Relaxed structures: Im-3m Nb(100) on P4/nmm Ta2Se(001)

1 cell of Nb(100) on 1 of Ta2Se(001), with [010] along [100]; the film is strained by +2.2% and +2.2% in the plane and −2.4% along its normal. The learned potential PET-MAD placed the film on the substrate, for up to three pairs of terminations. DFT then relaxed up to 6 Å on each side of the interface, with the rest of the substrate held and the rest of the film rigid, and the same atoms of each slab alone.

The interface (Nb7Se4Ta8), relaxed in r2SCAN+rVV10:
19
Lattice="3.3664 0 0 0 3.3664 0 0 0 43.2" pbc="T T F"
Se 3.364 1.685 7.319
Ta 1.68 3.363 8.527
Ta 0.001 1.684 10.13
Ta 1.683 0 11.649
Ta 0 1.683 13.276
Se 1.683 0 14.489
Se 0 1.683 17.265
Ta 1.683 0 18.478
Ta 0 1.683 20.105
Ta 1.684 0.001 21.637
Ta 0.004 1.685 23.302
Se 1.688 0.002 24.444
Nb 1.689 1.681 26.434
Nb 0.018 0.02 28.017
Nb 1.716 1.723 29.603
Nb 0.044 0.055 31.221
Nb 1.728 1.74 32.845
Nb 0.042 0.053 34.486
Nb 1.722 1.733 35.895

The strained slab of Im-3m Nb(100) alone (Nb7), relaxed in r2SCAN+rVV10:
7
Lattice="3.3664 0 0 0 3.3664 0 0 0 22.4" pbc="T T F"
Nb 1.726 1.724 6.594
Nb 0.044 0.042 7.955
Nb 1.729 1.726 9.611
Nb 0.047 0.044 11.196
Nb 1.731 1.729 12.821
Nb 0.045 0.043 14.461
Nb 1.725 1.722 15.87
